Relaxed crystal structures

Sc2Ge5 (R-3m), relaxed in r2SCAN:
{"group": "R-3m", "cell": {"a": 3.916, "c": 33.779}, "sites": [["Sc", "6c", 0, 0, 0.3768], ["Ge", "3a", 0, 0, 0], ["Ge", "6c", 0, 0, 0.233], ["Ge", "6c", 0, 0, 0.4639]]}

Sc2Ge5 (Pmmn), relaxed in r2SCAN:
{"group": "Pmmn", "origin": 2, "cell": {"a": 3.881, "b": 3.815, "c": 17.408}, "sites": [["Ge", "2b", 0.25, 0.75, -0.003], ["Sc", "2a", 0.25, 0.25, 0.1268], ["Ge", "2a", 0.25, 0.25, 0.8345], ["Ge", "2b", 0.25, 0.75, 0.7384], ["Sc", "2b", 0.25, 0.75, 0.3071], ["Ge", "2a", 0.25, 0.25, 0.4288], ["Ge", "2a", 0.25, 0.25, 0.5718]]}

Sc2Ge5 (P-4m2), relaxed in r2SCAN:
{"group": "P-4m2", "cell": {"a": 3.836, "c": 9.104}, "sites": [["Ge", "1a", 0, 0, 0], ["Ge", "2g", 0, 0.5, 0.1794], ["Sc", "2g", 0, 0.5, 0.7408], ["Ge", "1c", 0.5, 0.5, 0.5], ["Ge", "1d", 0, 0, 0.5]]}

Sc2Ge5 (Imma), relaxed in r2SCAN:
{"group": "Imma", "cell": {"a": 3.993, "b": 3.868, "c": 187.251}, "sites": [["Sc", "4e", 0, 0.25, 0.5073], ["Sc", "4e", 0, 0.25, 0.0196], ["Sc", "4e", 0, 0.25, 0.9658], ["Sc", "4e", 0, 0.25, 0.4535], ["Sc", "4e", 0, 0.25, 0.5611], ["Sc", "4e", 0, 0.25, 0.0733], ["Sc", "4e", 0, 0.25, 0.9121], ["Sc", "4e", 0, 0.25, 0.3997], ["Sc", "4e", 0, 0.25, 0.6149], ["Sc", "4e", 0, 0.25, 0.1269], ["Ge", "4e", 0, 0.25, 0.0049], ["Ge", "4e", 0, 0.25, 0.522], ["Ge", "4e", 0, 0.25, 0.4683], ["Ge", "4e", 0, 0.25, 0.9511], ["Ge", "4e", 0, 0.25, 0.0586], ["Ge", "4e", 0, 0.25, 0.5758], ["Ge", "4e", 0, 0.25, 0.4145], ["Ge", "4e", 0, 0.25, 0.8973], ["Ge", "4e", 0, 0.25, 0.1124], ["Ge", "4e", 0, 0.25, 0.6295], ["Ge", "4e", 0, 0.25, 0.3615], ["Ge", "4e", 0, 0.25, 0.1462], ["Ge", "4e", 0, 0.25, 0.846], ["Ge", "4e", 0, 0.25, 0.6615], ["Ge", "4e", 0, 0.25, 0.3306], ["Ge", "4e", 0, 0.25, 0.1769], ["Ge", "4e", 0, 0.25, 0.8153], ["Ge", "4e", 0, 0.25, 0.6923], ["Ge", "4e", 0, 0.25, 0.2999], ["Ge", "4e", 0, 0.25, 0.2077], ["Ge", "4e", 0, 0.25, 0.7845], ["Ge", "4e", 0, 0.25, 0.723], ["Ge", "4e", 0, 0.25, 0.2691], ["Ge", "4e", 0, 0.25, 0.2384], ["Ge", "4e", 0, 0.25, 0.7538]]}

Sc2Ge5 (Cmcm), relaxed in r2SCAN:
{"group": "Cmcm", "cell": {"a": 3.999, "b": 73.546, "c": 3.82}, "sites": [["Sc", "4c", 0, 0.3743, 0.25], ["Sc", "4c", 0, 0.6658, 0.25], ["Sc", "4c", 0, 0.8029, 0.25], ["Sc", "4c", 0, 0.2344, 0.25], ["Ge", "4c", 0, 0.9899, 0.25], ["Ge", "4c", 0, 0.4707, 0.25], ["Ge", "4c", 0, 0.5497, 0.25], ["Ge", "4c", 0, 0.0704, 0.25], ["Ge", "4c", 0, 0.9057, 0.25], ["Ge", "4c", 0, 0.5979, 0.25], ["Ge", "4c", 0, 0.1358, 0.25], ["Ge", "4c", 0, 0.8407, 0.25], ["Ge", "4c", 0, 0.7034, 0.25], ["Ge", "4c", 0, 0.272, 0.25]]}

Sc2Ge5 (Cmmm), relaxed in r2SCAN:
{"group": "Cmmm", "cell": {"a": 3.715, "b": 19.84, "c": 7.875}, "sites": [["Sc", "8n", 0, 0.1721, 0.2451], ["Ge", "4i", 0, 0.0637, 0], ["Ge", "8n", 0, 0.4378, 0.2426], ["Ge", "4i", 0, 0.293, 0], ["Ge", "4j", 0, 0.2934, 0.5]]}

ScGe3 (Cmmm), relaxed in r2SCAN:
{"group": "Cmmm", "cell": {"a": 3.814, "b": 19.992, "c": 3.88}, "sites": [["Sc", "4j", 0, 0.1692, 0.5], ["Ge", "4i", 0, 0.063, 0], ["Ge", "4j", 0, 0.4377, 0.5], ["Ge", "4i", 0, 0.2914, 0]]}

Sc2Ge5 (Cmmm), relaxed in r2SCAN:
{"group": "Cmmm", "cell": {"a": 3.943, "b": 32.362, "c": 4.002}, "sites": [["Sc", "4j", 0, 0.2032, 0.5], ["Sc", "4j", 0, 0.0663, 0.5], ["Ge", "4i", 0, 0.2758, 0], ["Ge", "4i", 0, 0.1383, 0], ["Ge", "4j", 0, 0.3622, 0.5], ["Ge", "4i", 0, 0.4232, 0], ["Ge", "2a", 0, 0, 0], ["Ge", "2c", 0.5, 0, 0.5]]}

Sc2Ge5 (C2/m), relaxed in r2SCAN:
{"group": "C2/m", "cell": {"a": 74.981, "b": 3.87, "c": 3.981, "beta": 91.2}, "sites": [["Sc", "4i", 0.1305, 0, 0.2037], ["Sc", "4i", 0.6672, 0, 0.2149], ["Sc", "4i", 0.1983, 0, 0.7303], ["Sc", "4i", 0.7347, 0, 0.7436], ["Ge", "4i", 0.0095, 0, 0.7538], ["Ge", "4i", 0.529, 0, 0.7634], ["Ge", "4i", 0.548, 0, 0.2712], ["Ge", "4i", 0.0675, 0, 0.2642], ["Ge", "4i", 0.087, 0, 0.7721], ["Ge", "4i", 0.6057, 0, 0.9242], ["Ge", "4i", 0.638, 0, 0.6978], ["Ge", "4i", 0.162, 0, 0.7158], ["Ge", "4i", 0.7042, 0, 0.2329], ["Ge", "4i", 0.2285, 0, 0.241]]}

Sc2Ge5 (Pmm2), relaxed in r2SCAN:
{"group": "Pmm2", "cell": {"a": 3.981, "b": 3.88, "c": 102.992}, "sites": [["Ge", "1a", 0, 0, 0], ["Sc", "1d", 0.5, 0.5, 0.0046], ["Sc", "1a", 0, 0, 0.0265], ["Ge", "1d", 0.5, 0.5, 0.0311], ["Ge", "1c", 0.5, 0, 0.0485], ["Sc", "1b", 0, 0.5, 0.0531], ["Sc", "1c", 0.5, 0, 0.0754], ["Ge", "1b", 0, 0.5, 0.0798], ["Ge", "1a", 0, 0, 0.0975], ["Sc", "1d", 0.5, 0.5, 0.1019], ["Sc", "1a", 0, 0, 0.1243], ["Ge", "1d", 0.5, 0.5, 0.1287], ["Ge", "1c", 0.5, 0, 0.1464], ["Sc", "1b", 0, 0.5, 0.1508], ["Sc", "1c", 0.5, 0, 0.1732], ["Ge", "1b", 0, 0.5, 0.1776], ["Ge", "1a", 0, 0, 0.1953], ["Sc", "1d", 0.5, 0.5, 0.1997], ["Sc", "1a", 0, 0, 0.2221], ["Ge", "1d", 0.5, 0.5, 0.2265], ["Ge", "1c", 0.5, 0, 0.2442], ["Sc", "1b", 0, 0.5, 0.2486], ["Sc", "1c", 0.5, 0, 0.271], ["Ge", "1b", 0, 0.5, 0.2754], ["Ge", "1a", 0, 0, 0.2931], ["Sc", "1d", 0.5, 0.5, 0.2975], ["Sc", "1a", 0, 0, 0.3199], ["Ge", "1d", 0.5, 0.5, 0.3243], ["Ge", "1c", 0.5, 0, 0.342], ["Sc", "1b", 0, 0.5, 0.3465], ["Sc", "1c", 0.5, 0, 0.3688], ["Ge", "1b", 0, 0.5, 0.3732], ["Ge", "1a", 0, 0, 0.3909], ["Sc", "1d", 0.5, 0.5, 0.3953], ["Sc", "1a", 0, 0, 0.4177], ["Ge", "1d", 0.5, 0.5, 0.4221], ["Ge", "1c", 0.5, 0, 0.4398], ["Sc", "1b", 0, 0.5, 0.4442], ["Sc", "1c", 0.5, 0, 0.4666], ["Ge", "1b", 0, 0.5, 0.471], ["Ge", "1a", 0, 0, 0.4887], ["Sc", "1d", 0.5, 0.5, 0.4933], ["Sc", "1a", 0, 0, 0.5151], ["Ge", "1d", 0.5, 0.5, 0.5198], ["Ge", "1c", 0.5, 0, 0.5361], ["Ge", "1a", 0, 0, 0.5502], ["Ge", "1b", 0, 0.5, 0.5643], ["Ge", "1d", 0.5, 0.5, 0.5781], ["Ge", "1c", 0.5, 0, 0.5923], ["Ge", "1a", 0, 0, 0.6061], ["Ge", "1b", 0, 0.5, 0.6202], ["Ge", "1d", 0.5, 0.5, 0.634], ["Ge", "1c", 0.5, 0, 0.6482], ["Ge", "1a", 0, 0, 0.662], ["Ge", "1b", 0, 0.5, 0.6761], ["Ge", "1d", 0.5, 0.5, 0.6899], ["Ge", "1c", 0.5, 0, 0.7041], ["Ge", "1a", 0, 0, 0.7179], ["Ge", "1b", 0, 0.5, 0.732], ["Ge", "1d", 0.5, 0.5, 0.7458], ["Ge", "1c", 0.5, 0, 0.76], ["Ge", "1a", 0, 0, 0.7737], ["Ge", "1b", 0, 0.5, 0.7879], ["Ge", "1d", 0.5, 0.5, 0.8017], ["Ge", "1c", 0.5, 0, 0.8158], ["Ge", "1a", 0, 0, 0.8296], ["Ge", "1b", 0, 0.5, 0.8438], ["Ge", "1d", 0.5, 0.5, 0.8576], ["Ge", "1c", 0.5, 0, 0.8717], ["Ge", "1a", 0, 0, 0.8855], ["Ge", "1b", 0, 0.5, 0.8997], ["Ge", "1d", 0.5, 0.5, 0.9135], ["Ge", "1c", 0.5, 0, 0.9277], ["Ge", "1a", 0, 0, 0.9415], ["Ge", "1b", 0, 0.5, 0.9557], ["Ge", "1d", 0.5, 0.5, 0.9695], ["Ge", "1c", 0.5, 0, 0.9839]]}

Sc2Ge5 (Imma), relaxed in r2SCAN:
{"group": "Imma", "cell": {"a": 4.032, "b": 3.833, "c": 37.579}, "sites": [["Sc", "4e", 0, 0.25, 0.5366], ["Sc", "4e", 0, 0.25, 0.0967], ["Ge", "4e", 0, 0.25, 0.024], ["Ge", "4e", 0, 0.25, 0.6093], ["Ge", "4e", 0, 0.25, 0.346], ["Ge", "4e", 0, 0.25, 0.1921], ["Ge", "4e", 0, 0.25, 0.7687]]}

Sc2Ge5 (Imma), relaxed in r2SCAN:
{"group": "Imma", "cell": {"a": 3.862, "b": 3.998, "c": 112.445}, "sites": [["Sc", "4e", 0, 0.25, 0.1282], ["Sc", "4e", 0, 0.25, 0.2174], ["Sc", "4e", 0, 0.25, 0.3069], ["Sc", "4e", 0, 0.25, 0.6482], ["Sc", "4e", 0, 0.25, 0.7378], ["Sc", "4e", 0, 0.25, 0.8274], ["Ge", "4e", 0, 0.25, 0.0449], ["Ge", "4e", 0, 0.25, 0.0961], ["Ge", "4e", 0, 0.25, 0.1524], ["Ge", "4e", 0, 0.25, 0.2419], ["Ge", "4e", 0, 0.25, 0.3314], ["Ge", "4e", 0, 0.25, 0.4169], ["Ge", "4e", 0, 0.25, 0.4681], ["Ge", "4e", 0, 0.25, 0.5193], ["Ge", "4e", 0, 0.25, 0.5705], ["Ge", "4e", 0, 0.25, 0.6239], ["Ge", "4e", 0, 0.25, 0.7133], ["Ge", "4e", 0, 0.25, 0.8029], ["Ge", "4e", 0, 0.25, 0.891], ["Ge", "4e", 0, 0.25, 0.9425], ["Ge", "4e", 0, 0.25, 0.9937]]}
